Relaxed structures: amorphous SiO2/HfO2 with an oxide layer of 75% In and 25% Y

Each slab has the added oxide between SiO2 below and HfO2 above. Learned potentials melted, quenched and relaxed it. DFT then relaxed only its middle, for up to 12 steps.

A slab (Hf24In6O108Si24Y2), relaxed in r2SCAN:
164
Lattice="10.5 0 0 0 10.5 0 0 0 29" pbc="T T F"
O 4.413 2.258 5.174
O 3.94 5.146 5.224
O 2.058 3.404 5.363
O 4.41 7.723 5.478
O 2.868 0.084 5.635
O 1.858 6.798 5.633
O 5.436 10.142 5.565
Si 3.628 3.621 5.708
O 9.622 7.086 5.682
O 7.02 7.79 5.84
Si 4.308 0.776 5.923
O 0.536 1.276 5.871
Si 3.434 6.524 5.96
Si 5.616 8.594 6.129
O 0.703 9.109 6.052
O 10.113 3.799 6.204
Si 0.883 2.815 6.292
O 7.891 5.193 6.313
Si 0.564 7.515 6.31
Si 8.194 6.815 6.434
Si 1.424 10.497 6.371
O 8.135 2.381 7.025
Si 8.693 3.921 6.977
O 3.928 3.719 7.297
O 4.317 1.161 7.514
O 3.536 6.479 7.57
O 5.439 8.671 7.746
O 1.507 2.741 7.808
O 0.491 7.145 7.906
O 1.609 0.13 7.993
O 6.822 0.281 8.042
O 8.406 7.182 8.014
Si 7.302 1.797 8.309
Si 4.563 2.6 8.251
O 6.127 2.892 8.349
O 8.848 4.271 8.537
Si 1.221 1.483 8.795
Si 4.339 7.05 8.828
Si 6.03 9.64 8.896
Si 9.74 7.282 8.953
O 5.576 6.119 9.229
O 10.187 1.441 9.267
O 4.888 10.353 9.744
O 7.823 1.841 9.807
O 4.071 2.722 9.753
O 3.675 7.886 9.937
O 10.015 8.583 9.906
O 6.979 8.825 9.931
Si 8.821 4.701 10.055
O 9.578 6.103 10.062
O 1.988 1.403 10.21
Si 9.26 1.886 10.517
O 7.316 4.699 10.618
Si 6.041 5.665 10.758
O 9.579 3.519 10.87
Si 3.167 2.183 10.963
O 4.787 4.971 11.442
In 4.08 9.51 11.382
Si 7.09 8.431 11.528
O 6.525 6.91 11.63
Si 10.19 8.611 11.595
O 2.642 3.492 11.731
O 0.584 7.244 11.881
O 9.113 1.263 11.952
O 8.6 8.473 12.05
O 3.856 1.205 12.076
Si 3.566 4.609 12.446
O 5.99 9.242 12.431
O 0.447 9.725 12.439
O 2.679 5.887 12.737
O 2.9 8.536 12.668
Si 1.874 7.276 12.854
In 8.873 3.002 13.054
O 0.252 3.273 13.624
O 7.138 3.852 13.745
O 4.203 3.916 13.769
Hf 4.113 1.71 14.147
O 1.401 7.493 14.396
Y 1.628 9.89 14.411
In 5.51 8.854 14.55
O 4.006 10.269 14.476
O 2.309 1.789 14.814
O 4.609 7.027 14.886
O 5.798 2.09 15.176
Si 7.132 3.026 15.179
Hf 0.373 2.416 15.323
O 8.617 2.411 15.282
In 5.136 5.102 15.306
O 0.142 0.402 15.624
O 6.976 9.442 15.727
In 2.657 6.99 15.984
O 6.768 4.223 16.308
O 3.361 5.026 16.354
O 0.467 3.939 16.538
O 2.192 8.93 16.533
O 5.214 8.367 17.648
Hf 7.003 9.631 17.648
O 8.787 8.638 17.749
Y 10.417 10.13 17.677
In 3.564 9.851 17.83
O 5.329 0.506 17.927
O 8.452 0.728 17.902
O 1.919 0.751 17.946
O 1.703 6.291 17.919
O 8.779 6.044 17.951
Hf 0.007 4.889 18.171
O 5.285 5.607 18.187
Hf 3.313 4.771 18.375
Hf 7.208 4.764 18.383
O 9.052 3.62 18.7
O 3.845 2.946 18.847
O 1.512 3.833 19.076
O 6.713 3.059 19.257
Hf 5.252 7.332 19.4
Hf 8.817 7.499 19.424
O 0.173 8.625 19.448
Hf 5.273 1.662 19.538
Hf 8.556 1.848 19.51
Hf 1.92 1.907 19.52
O 6.966 8.438 19.498
O 3.402 8.463 19.462
Hf 1.704 7.425 19.663
O 10.489 1.11 19.843
O 3.448 5.954 20.022
O 7.088 5.96 20.007
O 10.499 6.061 20.015
O 3.504 0.727 20.107
O 6.994 0.657 20.11
O 1.749 1.94 21.683
O 5.25 1.938 21.681
O 8.751 1.938 21.681
O 1.749 7.191 21.69
O 5.248 7.189 21.685
O 8.754 7.188 21.688
O 1.751 4.665 21.883
O 5.25 4.664 21.881
O 8.753 4.663 21.881
O 1.752 9.913 21.88
O 5.252 9.912 21.878
O 8.755 9.911 21.88
Hf 0.003 0.527 22.167
Hf 3.502 0.527 22.166
Hf 7.004 0.526 22.165
Hf 0.002 5.779 22.174
Hf 3.501 5.779 22.173
Hf 7.002 5.777 22.172
Hf 1.75 3.191 23.269
Hf 5.251 3.189 23.267
Hf 8.752 3.189 23.267
Hf 1.751 8.444 23.273
Hf 5.252 8.442 23.269
Hf 8.754 8.441 23.271
O 3.503 1.897 23.636
O 7.001 1.897 23.634
O 10.499 1.895 23.64
O -0.001 7.146 23.649
O 3.507 7.148 23.645
O 6.999 7.149 23.64
O 0.001 4.336 23.697
O 3.5 4.337 23.696
O 7.001 4.337 23.694
O 0.004 9.588 23.696
O 3.501 9.59 23.693
O 7.003 9.589 23.692

A slab (Hf24In6O108Si24Y2), relaxed in r2SCAN:
164
Lattice="10.5 0 0 0 10.5 0 0 0 29" pbc="T T F"
O 0.461 9.756 5.157
O 0.655 1.933 5.262
O 9.621 7.134 5.352
O 3.019 0.403 5.59
O 9.746 4.379 5.656
Si 1.363 0.512 5.766
O 8.379 9.39 5.84
Si 9.87 8.713 5.851
Si 10.28 2.947 6.247
Si 9.252 5.818 6.3
O 5.738 10.232 6.27
Si 4.124 10.233 6.647
O 7.651 5.815 6.705
O 3.642 8.702 6.708
O 8.962 2.128 6.785
O 4.944 6.432 6.784
Si 7.14 9.61 6.897
O 2.16 6.698 7.246
O 0.056 8.493 7.303
O 1.25 0.537 7.383
Si 3.674 7.267 7.419
Si 6.43 6.566 7.498
O 0.745 3.134 7.563
O 6.796 8.162 7.561
O 10.139 5.967 7.656
Si 0.728 7.141 7.899
O 7.773 0.113 8.011
O 4.055 0.388 8.141
Si 8.644 1.46 8.237
Si 0.999 1.764 8.419
O 7.607 2.421 9.044
O 6.143 5.999 9.02
O 3.961 7.389 9.014
O 10.048 1.367 9.086
O 2.321 2.031 9.325
Si 3.763 1.221 9.496
O 0.77 7.177 9.528
O 5.001 2.282 9.67
Si 4.744 6.218 9.812
O 3.922 4.878 9.867
Si 6.521 2.076 10.178
O 6.58 0.556 10.692
O 0.808 4.772 10.828
O 9.05 6.134 10.76
Si 0.196 6.257 10.779
O 3.518 0.402 10.882
In 2.645 4.132 11.226
O 5.179 6.769 11.282
O 7.081 3.008 11.476
O 8.054 9.212 11.706
In 7.795 5.154 11.999
O 1.328 1.29 12.139
O 0.598 7.119 12.139
Si 6.891 10.226 12.053
Si 2.953 1.18 12.235
O 3.553 2.658 12.22
O 9.393 1.981 12.358
O 5.568 9.486 12.619
Si 4.765 6.181 12.727
In 9.452 8.255 12.737
Si 7.883 2.311 12.812
O 3.296 5.52 12.766
O 5.996 5.204 13.127
O 7.169 0.923 13.178
Si 0.07 1.179 13.152
O 10.24 10.103 13.419
O 8.558 6.358 13.52
O 3.3 0.433 13.614
O 7.942 3.569 13.815
O 4.617 7.382 13.817
Si 5.545 8.725 14.045
Y 1.987 6.654 14.166
O 0.228 4.981 14.335
O 7.058 8.445 14.459
O 2.269 8.744 14.615
O 0.296 1.725 14.675
Si 9.621 6.093 14.722
O 10.349 7.572 14.79
Si 3.228 10.011 14.931
In 6.632 4.551 15.121
O 4.768 9.561 15.218
Y 0.391 9.719 15.525
O 2.843 2.838 15.74
In 0.953 3.523 15.661
O 5.543 2.973 15.817
O 2.144 5.596 16.072
O 8.816 5.829 16.097
O 2.422 0.156 16.184
O 6.024 6.12 16.248
In 7.583 7.937 16.323
O 8.951 9.688 16.43
Si 4.157 2.96 16.592
O 0.289 4.088 17.631
O 4.085 4.236 17.687
O 4.164 1.774 17.825
O 6.968 9.297 17.895
O 0.616 9.419 17.873
O 0.366 1.411 17.952
O 7.452 4.286 17.972
Hf 2.22 5.619 18.035
O 7.442 1.386 18.125
O 0.429 6.683 18.07
O 3.942 6.766 18.125
O 7.588 6.842 18.134
O 3.978 9.657 18.133
Hf 9.159 0.193 18.168
Hf 5.749 5.598 18.213
Hf 2.177 0.167 18.275
Hf 9.214 5.463 18.26
Hf 5.671 0.206 18.48
Hf 0.424 2.84 19.429
O 2.189 4.053 19.444
Hf 7.47 2.909 19.503
Hf 0.463 8.095 19.526
Hf 3.959 2.997 19.58
Hf 3.91 8.18 19.588
Hf 7.392 8.19 19.634
O 9.149 9.291 19.583
O 9.269 4.038 19.717
O 5.657 4.081 19.713
O 2.163 9.31 19.819
O 2.265 1.541 19.881
O 5.746 6.806 19.95
O 9.23 1.541 19.977
O 5.635 1.568 20.011
O 2.181 6.804 19.97
O 9.22 6.76 20.009
O 5.684 9.378 20.016
O 0.453 2.684 21.661
O 3.95 2.686 21.658
O 7.452 2.687 21.659
O 0.455 7.937 21.654
O 3.953 7.936 21.656
O 7.455 7.937 21.655
O 0.452 0.158 21.855
O 3.952 0.159 21.851
O 7.454 0.161 21.853
O 0.45 5.409 21.855
O 3.953 5.409 21.854
O 7.45 5.409 21.853
Hf 2.202 1.273 22.143
Hf 5.703 1.274 22.14
Hf 9.204 1.274 22.144
Hf 2.201 6.523 22.139
Hf 5.702 6.524 22.14
Hf 9.2 6.523 22.141
Hf 0.451 3.937 23.245
Hf 3.952 3.936 23.243
Hf 7.45 3.937 23.243
Hf 0.452 9.184 23.242
Hf 3.952 9.187 23.241
Hf 7.453 9.188 23.241
O 2.202 2.641 23.616
O 5.701 2.64 23.613
O 9.203 2.642 23.616
O 2.201 7.891 23.61
O 5.704 7.893 23.611
O 9.202 7.892 23.612
O 2.202 5.082 23.666
O 5.702 5.083 23.668
O 9.198 5.082 23.669
O 2.203 10.332 23.668
O 5.702 10.333 23.665
O 9.201 10.334 23.67

A slab (Hf24In6O108Si24Y2), relaxed in r2SCAN:
164
Lattice="10.5 0 0 0 10.5 0 0 0 29" pbc="T T F"
O 3.448 8.718 5.117
O 6.03 9.548 5.246
O 0.634 7.739 5.271
O 8.596 8.468 5.605
O 4.009 0.845 5.713
Si 2.166 7.961 5.843
Si 4.506 9.771 5.828
O 7.993 0.663 5.878
O 9.42 3.087 5.996
Si 7.485 9.611 6.019
O 9.349 5.873 6.088
O 2.666 6.396 6.069
O 3.148 3.468 6.18
Si 9.773 7.464 6.161
O 10.472 0.589 6.262
Si 9.185 1.55 6.556
Si 3.411 1.947 6.775
Si 9.834 4.478 6.802
Si 2.521 4.906 6.777
O 0.948 4.583 6.951
O 1.863 9.152 6.957
Si 1.078 0.036 7.318
O 2.069 1.305 7.434
O 4.611 9.432 7.426
O 7.209 9.273 7.582
O 10.144 7.732 7.738
O 4.399 2.02 8.073
O 3.348 5.159 8.134
O 8.902 1.745 8.156
O 9.188 4.302 8.29
Si 5.838 8.989 8.38
O 0.243 10.16 8.658
O 5.596 4.847 8.774
O 5.655 7.423 8.769
O 6.78 2.77 8.889
Si 5.229 3.236 8.926
Si 4.579 6.1 8.917
Si 8.379 3.032 8.95
Si 0.107 8.528 9.075
O 1.501 7.815 9.523
O 5.992 9.747 9.805
O 3.747 6.589 10.213
O 4.255 3.301 10.251
O 9.574 8.215 10.299
O 8.871 3.137 10.485
Si 2.506 7.478 10.756
Si 6.609 0.15 10.998
O 8.159 0.471 11.012
O 3.013 0.947 10.988
O 5.661 1.449 11.062
Si 4.162 2.025 11.236
O 9.049 5.726 11.206
O 2.963 8.896 11.346
Si 8.439 4.263 11.604
Si 9.083 7.309 11.563
O 6.86 4.443 11.662
O 1.836 6.629 11.952
Si 2.506 10.289 12.047
O 7.681 7.915 12.116
O 0.936 0.02 12.265
Y 9.631 1.131 12.424
O 6.298 10.088 12.562
O 4.068 2.537 12.774
O 9.117 3.493 12.873
O 10.045 7.4 12.874
In 5.454 4.096 13.01
Si 1 6.779 13.332
Si 7.397 9.054 13.261
O 3.413 10.3 13.419
O 8.797 9.864 13.587
O 4.31 5.571 13.752
In 5.018 1.008 14.067
O 0.915 5.382 14.079
O 6.361 2.575 14.261
O 1.466 7.965 14.354
In 10.078 4.043 14.616
O 6.631 8.582 14.565
O 0.312 2.109 14.664
In 10.178 9.01 15.052
Si 4.719 5.641 15.306
Y 3.178 9.036 15.322
O 6.409 5.634 15.355
O 1.432 10.392 15.6
O 4.555 0.226 15.926
Si 0.437 1.127 15.941
O 4.156 7.024 15.971
O 9.242 7.464 16.043
O 9.52 0.294 16.134
In 6.674 3.541 16.062
O 8.767 3.794 16.139
O 4.467 4.188 16.05
In 7.137 7.455 16.185
O 0.569 1.792 17.465
O 5.878 8.411 17.626
O 5.828 2.4 17.673
O 3.217 9.084 17.684
O 3.165 2.132 17.822
O 8.145 5.743 17.844
Hf 4.197 0.443 17.923
O 2.978 5.544 17.91
O 0.199 5.576 17.899
O 0.332 9.016 17.922
O 8.29 9.069 17.908
O 5.504 5.572 18.003
O 8.514 2.078 18.11
Hf 9.31 4.014 18.142
Hf 4.185 3.897 18.186
Hf 4.197 7.224 18.152
Hf 9.514 7.347 18.196
Hf 9.402 0.237 18.253
Hf 1.639 2.061 19.328
Hf 6.931 2.094 19.413
Hf 1.582 5.553 19.382
Hf 6.854 9.014 19.379
Hf 1.674 9.077 19.387
O 2.742 0.321 19.486
O 5.458 0.303 19.516
Hf 6.839 5.667 19.465
O 7.937 3.935 19.632
O 2.721 7.355 19.591
O 7.938 0.271 19.717
O 0.175 3.684 19.707
O 2.692 3.788 19.659
O 8.023 7.357 19.721
O 0.221 0.385 19.823
O 5.415 3.749 19.867
O 0.229 7.295 19.866
O 5.412 7.359 19.887
O 1.317 2.068 21.507
O 6.567 2.058 21.508
O 1.319 5.556 21.502
O 6.569 5.56 21.505
O 1.319 9.059 21.506
O 6.57 9.054 21.507
O 4.042 2.058 21.701
O 9.29 2.063 21.698
O 4.044 5.557 21.698
O 9.293 5.56 21.695
O 4.043 9.057 21.698
O 9.295 9.063 21.7
Hf 5.158 0.307 21.991
Hf 10.407 0.313 21.991
Hf 5.159 3.809 21.99
Hf 10.41 3.811 21.988
Hf 5.162 7.307 21.991
Hf 10.41 7.309 21.986
Hf 2.573 2.059 23.089
Hf 7.824 2.06 23.091
Hf 2.574 5.557 23.086
Hf 7.827 5.558 23.088
Hf 2.575 9.056 23.088
Hf 7.825 9.058 23.09
O 1.281 0.315 23.46
O 3.721 0.306 23.514
O 6.53 0.308 23.461
O 8.971 0.311 23.516
O 1.282 3.815 23.464
O 3.724 3.808 23.514
O 6.533 3.812 23.461
O 8.974 3.81 23.514
O 1.283 7.308 23.458
O 3.723 7.307 23.515
O 6.534 7.309 23.464
O 8.975 7.308 23.511

A slab (Hf24In6O108Si24Y2), relaxed in r2SCAN:
164
Lattice="10.5 0 0 0 10.5 0 0 0 29" pbc="T T F"
O 6.463 9.793 5.238
O 0.962 0.732 5.292
O 8.982 10.395 5.299
O 3.79 0.089 5.52
O 9.45 2.54 5.54
O 8.366 7.775 5.476
O 7.145 3.904 5.619
O 9.337 5.275 5.849
Si 7.912 9.303 5.817
Si 9.97 1.032 5.899
O 4.889 5.607 5.922
O 4.597 8.189 5.967
Si 5.062 9.721 6.076
Si 2.286 0.317 6.156
O 4.737 3.018 6.162
Si 8.681 3.822 6.187
Si 5.747 4.28 6.354
Si 9.066 6.73 6.531
Si 4.341 6.861 6.827
O 0.046 7.358 6.861
O 1.889 9.407 6.868
O 2.49 1.681 7.029
O 2.732 6.909 7.173
Si 3.699 2.698 7.352
Si 1.471 7.931 7.425
O 9.979 0.842 7.515
O 7.829 9.237 7.451
O 5.452 10.163 7.615
O 8.748 3.639 7.807
O 8.011 6.479 7.791
O 3.157 4.156 7.892
O 6.177 4.528 7.905
O 5.326 6.929 8.137
O 0.675 4.201 8.531
Si 6.609 5.971 8.511
Si 6.807 9.943 8.506
O 4.516 2.015 8.571
O 7.61 0.802 8.909
Si 9.245 0.783 8.955
O 1.23 8.206 9.032
Si 9.75 3.639 9.063
Si 2.161 4.24 9.145
O 9.658 9.841 9.555
O 9.746 2.142 9.709
O 6.421 9.036 9.765
O 2.527 2.924 10.045
O 2.447 5.572 9.993
Si 4.043 2.304 10.134
O 6.815 5.95 10.097
Si 0.163 8.711 10.137
O 9.334 4.728 10.161
O 9.784 7.374 10.607
O 4.988 3.372 10.958
O 3.981 1.014 11.093
Si 9.781 5.849 11.23
Si 6.467 9.204 11.374
O 0.594 9.408 11.529
Si 2.277 5.821 11.599
Si 7.007 6.183 11.671
O 7.563 10.231 11.842
O 0.699 5.455 11.89
O 2.787 7.257 11.998
O 6.994 7.768 12.026
O 4.974 9.347 11.975
O 8.487 5.783 12.235
Si 4.729 4.227 12.317
O 3.2 4.714 12.359
O 5.838 5.398 12.443
Si 4.328 0.236 12.48
Y 9.012 8.967 12.86
In 1.85 8.709 13.04
O 5.444 0.963 13.405
O 3.033 10.456 13.408
O 0.072 7.618 13.525
O 4.838 3.414 13.732
Si 5.647 2.172 14.448
O 7.211 2.39 14.78
O 8.783 9.517 14.799
O 2.337 5.687 15.071
O 2.138 8.512 15.14
In 0.614 6.763 15.247
In 3.796 7.147 15.568
Y 3.171 3.798 15.726
In 3.062 10.407 15.734
O 2.063 1.781 15.825
O 4.818 1.958 15.818
O 9.639 2.059 15.794
In 8.172 0.553 15.851
O 4.726 9.018 15.917
In 8.409 3.758 15.966
O 9.772 5.345 15.987
O 4.881 5.394 15.976
Hf 0.59 1.878 17.204
O 6.709 0.339 17.401
O 6.739 3.678 17.448
O 1.471 3.85 17.404
O 1.2 7.162 17.536
O 1.459 10.369 17.472
O 9.415 0.119 17.69
O 6.446 7.201 17.701
O 4.077 0.245 17.792
O 4.084 3.633 17.806
O 3.942 7.194 17.765
O 9.433 3.601 17.893
O 9.264 7.261 17.859
Hf 5.305 8.918 17.945
Hf 5.323 1.931 17.953
Hf 5.355 5.445 17.956
Hf 10.47 5.417 18.034
Hf 0.055 8.899 18.143
O 1.529 1.897 19.125
Hf 8.026 0.281 19.245
Hf 7.832 7.211 19.248
Hf 2.659 0.165 19.268
Hf 7.98 3.611 19.298
Hf 2.63 3.656 19.253
Hf 2.61 7.129 19.268
O 6.806 9.065 19.347
O 6.713 1.945 19.408
O 6.815 5.374 19.413
O 1.493 5.4 19.453
O 1.494 8.881 19.546
O 4.017 1.923 19.704
O 4.031 5.437 19.663
O 9.293 5.436 19.711
O 4.043 8.929 19.653
O 9.303 9.005 19.743
O 9.202 1.901 19.802
O 2.863 0.183 21.385
O 8.116 0.189 21.371
O 2.863 3.672 21.392
O 8.116 3.684 21.371
O 2.866 7.17 21.384
O 8.118 7.182 21.368
O 0.141 0.184 21.581
O 5.386 0.184 21.569
O 0.141 3.683 21.584
O 5.388 3.682 21.574
O 0.144 7.185 21.576
O 5.39 7.181 21.565
Hf 4.269 1.932 21.871
Hf 9.525 1.935 21.863
Hf 4.271 5.431 21.87
Hf 9.527 5.435 21.859
Hf 4.273 8.931 21.862
Hf 9.528 8.934 21.86
Hf 1.608 0.18 22.972
Hf 6.857 0.185 22.954
Hf 1.606 3.679 22.976
Hf 6.86 3.685 22.956
Hf 1.608 7.18 22.97
Hf 6.859 7.184 22.951
O 2.899 1.925 23.349
O 8.147 1.938 23.328
O 2.899 5.429 23.344
O 8.148 5.438 23.323
O 2.9 8.926 23.333
O 8.147 8.935 23.321
O 0.456 1.932 23.4
O 5.708 1.934 23.39
O 0.456 5.435 23.396
O 5.708 5.438 23.39
O 0.457 8.932 23.397
O 5.708 8.934 23.384

A slab (Hf24In6O108Si24Y2), relaxed in r2SCAN:
164
Lattice="10.5 0 0 0 10.5 0 0 0 29" pbc="T T F"
O 3.967 4.629 5.208
O 3.258 1.998 5.443
O 1.226 3.705 5.499
O 4.621 7.228 5.541
Si 2.859 3.557 5.803
O 6.643 5.344 5.871
Si 5.016 5.669 5.955
O 6.356 9.007 6.205
O 9.648 1.973 6.272
O 9.304 4.615 6.251
O 8.404 7.239 6.309
O 3.869 9.921 6.26
O 8.76 9.915 6.433
Si 10.417 3.417 6.482
Si 4.815 8.59 6.475
Si 8.084 5.656 6.636
Si 3.644 0.997 6.69
Si 7.81 8.662 6.838
Si 8.967 0.831 7.22
O 5.014 1.647 7.279
O 2.965 3.715 7.415
O 4.716 5.544 7.533
O 2.458 1.23 7.832
O 7.546 1.38 7.779
O 0.539 3.223 8.001
O 4.599 8.04 8.004
O 2.336 6.853 8.188
O 8.011 5.58 8.264
Si 6.07 1.26 8.426
Si 2.073 2.758 8.367
Si 3.93 6.607 8.431
O 9.85 0.458 8.515
O 7.625 8.585 8.471
O 5.637 10.237 8.794
O 10.43 6.488 8.988
O 0.984 8.976 9.08
Si 1.258 7.386 9.268
O 6.007 2.545 9.497
Si 8.982 5.906 9.501
Si 10.427 10.059 9.69
O 2.461 2.903 9.885
O 4.149 6.19 10.007
Si 7.838 8.521 10.034
O 9.141 4.584 10.428
O 8.197 6.984 10.407
O 9.142 9.406 10.48
O 0.727 0.407 10.839
O 1.886 7.186 10.794
O 6.526 8.822 10.993
Si 5.833 2.518 11.063
Si 3.122 6.225 11.268
Si 2.854 3.294 11.371
O 5.749 1.002 11.561
O 4.459 3.201 11.635
O 2.411 4.813 11.642
O 9.757 2.402 11.674
Si 8.786 3.708 11.716
O 7.154 3.212 11.795
Si 5.79 9.973 11.913
Si 0.549 1.492 12.014
O 4.323 9.239 12.221
O 1.919 2.343 12.289
O 4.034 6.459 12.617
In 5.87 7.38 12.83
O 7.834 7.309 12.969
O 8.879 4.418 13.155
O 6.498 9.832 13.342
O 0.329 0.76 13.463
Si 3.733 9.205 13.784
O 2.35 8.352 13.948
O 3.514 0.229 14.236
In 7.381 3.509 14.21
O 10.104 7.279 14.227
Si 8.564 7.881 14.24
In 0.545 9.26 14.154
O 6.094 5.535 14.503
O 8.884 9.438 14.538
O 4.776 8.203 14.609
O 5.824 2.227 14.694
O 8.646 1.949 15.002
Y 7.134 0.343 15.142
Y 3.803 6.238 15.079
Hf 0.127 1.638 15.429
Hf 4.081 1.662 15.494
O 2.077 2.314 15.536
O 7.758 7.347 15.59
In 10.3 5.852 15.676
O 1.864 5.646 15.781
Si 6.991 5.932 15.797
O 0.002 3.737 15.859
O 8.216 4.843 15.945
O 4.054 4.159 16.042
O 0.789 10.205 15.987
O 5.118 0.084 16.332
Hf 2 3.941 16.823
O 6.073 5.801 17.123
O 10.26 7.486 17.242
O 7.684 0.188 17.325
O 3.57 7.571 17.306
O 10.15 1.879 17.436
O 3.768 2.24 17.521
In 1.572 8.77 17.467
Hf 8.998 3.654 17.61
O 6.931 2.939 17.664
Hf 4.996 9.163 17.75
Hf 5.082 3.928 17.929
O 6.856 8.225 17.877
O 0.334 4.608 18.115
Hf 8.739 9.145 18.13
O 3.09 9.985 18.28
O 3.087 4.735 18.397
O 0.169 9.776 18.613
O 8.384 5.303 18.705
Hf 7.033 1.306 19.03
O 5.41 0.064 19.134
In 10.333 6.349 19.135
Hf 6.865 6.574 19.115
Hf 3.576 1.178 19.205
Hf 3.517 6.514 19.172
Hf 10.37 1.106 19.258
O 5.304 5.288 19.421
O 8.786 2.566 19.534
O 1.711 7.436 19.507
O 1.706 2.006 19.573
O 5.19 2.549 19.624
O 5.055 7.833 19.606
O 8.537 10.498 19.617
O 8.664 7.737 19.653
O 3.438 1.312 21.296
O 6.935 1.314 21.294
O 10.433 1.311 21.291
O 3.438 6.562 21.294
O 6.931 6.562 21.296
O 10.436 6.561 21.291
O 3.439 3.839 21.487
O 6.932 3.84 21.488
O 10.437 3.837 21.486
O 3.438 9.088 21.487
O 6.934 9.09 21.486
O 10.436 9.089 21.486
Hf 1.688 2.723 21.774
Hf 5.185 2.722 21.778
Hf 8.685 2.723 21.776
Hf 1.686 7.974 21.773
Hf 5.186 7.972 21.777
Hf 8.685 7.974 21.775
Hf 3.438 0.058 22.878
Hf 6.937 0.059 22.878
Hf 10.437 0.061 22.876
Hf 3.438 5.308 22.878
Hf 6.935 5.308 22.88
Hf 10.437 5.309 22.875
O 1.682 1.354 23.248
O 1.683 6.603 23.244
O 8.688 6.6 23.245
O 5.19 1.353 23.254
O 8.688 1.353 23.251
O 1.689 4.161 23.301
O 5.184 4.158 23.309
O 8.685 4.159 23.302
O 5.186 6.601 23.252
O 1.689 9.413 23.299
O 5.187 9.41 23.305
O 8.685 9.411 23.302

A slab (Hf24In6O108Si24Y2), relaxed in r2SCAN:
164
Lattice="10.5 0 0 0 10.5 0 0 0 29" pbc="T T F"
O 2.502 4.258 5.061
O 5.231 5.897 5.283
O 10.445 3.09 5.48
Si 3.899 4.96 5.711
O 7.493 2.953 5.905
O 7.966 6.501 5.94
O 4.702 3.563 6.038
Si 1.437 3.488 6.074
Si 9.06 3.06 6.42
Si 6.396 6.218 6.427
O 0.376 6.528 6.453
O 2.119 2.193 6.738
O 3.147 6.063 6.683
Si 6.14 3.351 6.787
Si 9.309 6.097 6.823
O 9.16 4.525 7.064
O 5.918 7.503 7.283
O 1.319 4.409 7.434
O 6.425 4.864 7.364
Si 1.668 5.991 7.373
O 9.197 1.808 7.453
O 5.834 2.175 7.857
O 5.696 10.062 8.022
O 3.481 0.656 8.103
Si 2.323 1.757 8.291
O 9.209 6.753 8.271
Si 6.169 8.598 8.443
Si 5.029 0.92 8.522
O 7.749 8.847 8.634
O 0.892 1.212 8.812
Si 9.854 1.72 8.936
O 1.892 6.64 8.853
O 2.911 2.974 9.148
Si 8.902 7.949 9.357
O 9.815 3.289 9.521
O 10.298 8.712 9.749
O 5.462 8.393 9.862
O 9.146 0.884 10.116
O 5.144 0.675 10.175
Si 1.374 6.197 10.342
O 10.323 5.711 10.437
Si 2.9 3.384 10.678
Si 9.627 4.276 10.796
O 8.172 7.5 10.77
O 2.088 4.807 10.924
Si 5.43 9.724 10.862
O 4.412 3.654 11.102
Si 0.735 8.943 11.107
O 1.647 7.559 11.172
O 1.729 10.253 11.223
O 8.105 4.46 11.36
O 4.26 6.149 11.646
O 6.881 9.684 11.641
O 2.238 2.314 11.676
O 4.269 9.108 11.813
In 9.415 1.388 12.094
O 10.353 3.548 12.067
Si 7.462 8.195 12.051
Si 4.528 4.686 12.345
Si 4.464 7.59 12.355
O 10.288 9.075 12.379
Si 1.963 0.845 12.459
O 6.088 7.44 12.646
Si 7.532 3.878 12.808
O 7.769 2.289 12.902
O 5.983 4.404 12.938
O 0.576 1.155 13.235
Hf 1.337 4.292 13.318
O 0.726 6.048 13.382
O 8.258 7.988 13.426
O 3.159 0.624 13.505
O 3.421 4.372 13.509
O 3.543 7.544 13.66
In 10.305 7.775 14.005
O 8.058 4.657 14.139
In 7.135 6.622 14.621
O 0.796 3.813 15.126
O 5.185 6.134 15.245
Si 4.046 7.336 15.174
O 5.392 1.79 15.383
O 9.092 6.514 15.438
Hf 3.655 0.539 15.486
O 4.625 8.812 15.626
O 10.345 8.719 15.814
O 1.881 10.261 15.837
In 9.46 4.545 15.858
Y 4.551 3.852 16.008
O 2.809 6.795 16.035
O 2.947 2.325 16.141
O 9.156 2.521 16.162
O 7.186 8.038 16.237
In 7.248 1.809 16.275
In 0.873 2.275 16.577
Si 0.789 9.582 16.894
O 6.493 3.498 17.324
Hf 8.908 7.443 17.263
Hf 5.802 8.946 17.374
O 7.067 0.134 17.53
O 10.323 5.82 17.508
O 4.295 0.011 17.59
O 0.495 0.58 17.698
O 3.644 4.817 17.921
O 1.816 8.654 17.858
Hf 2.934 6.855 18.004
O 9.941 8.982 18.04
O 7.621 5.922 18.123
O 0.341 3.338 18.44
O 4.634 7.668 18.371
O 7.332 8.427 18.857
Hf 7.057 3.458 19.247
O 8.28 1.87 19.349
Hf 0.193 5.143 19.345
Hf 3.913 0.499 19.445
O 2.669 2.051 19.356
O 5.282 2.258 19.474
O 1.55 6.794 19.508
Hf 7.579 10.486 19.474
Hf 3.78 3.722 19.62
Hf 0.55 8.543 19.645
Y 0.369 1.551 19.722
O 9.471 7.09 19.779
Hf 7.537 6.65 19.883
O 8.802 4.645 20.133
O 5.755 4.831 20.14
O 5.666 10.148 20.136
O 2.05 4.511 20.235
O 2.022 10.064 20.151
O 9.411 10.06 20.231
O 0.371 3.264 21.802
O 3.869 3.264 21.803
O 7.371 3.266 21.801
O 0.372 8.514 21.804
O 3.87 8.514 21.805
O 7.374 8.515 21.804
O 0.375 0.54 21.998
O 3.875 0.539 21.998
O 7.375 0.541 21.996
O 0.377 5.791 21.999
O 3.876 5.79 21.998
O 7.376 5.792 21.996
Hf 2.125 4.675 22.288
Hf 5.626 4.677 22.286
Hf 9.126 4.678 22.286
Hf 2.124 9.926 22.29
Hf 5.625 9.928 22.288
Hf 9.125 9.927 22.288
Hf 0.375 2.013 23.386
Hf 3.876 2.013 23.387
Hf 7.376 2.013 23.385
Hf 0.377 7.262 23.389
Hf 3.877 7.26 23.389
Hf 7.377 7.262 23.388
O 2.126 0.864 23.812
O 5.627 0.865 23.811
O 9.125 0.865 23.812
O 2.122 3.305 23.761
O 5.623 3.307 23.757
O 9.123 3.307 23.758
O 2.128 6.114 23.813
O 5.628 6.115 23.812
O 9.127 6.115 23.812
O 2.122 8.555 23.764
O 5.623 8.556 23.76
O 9.125 8.556 23.762
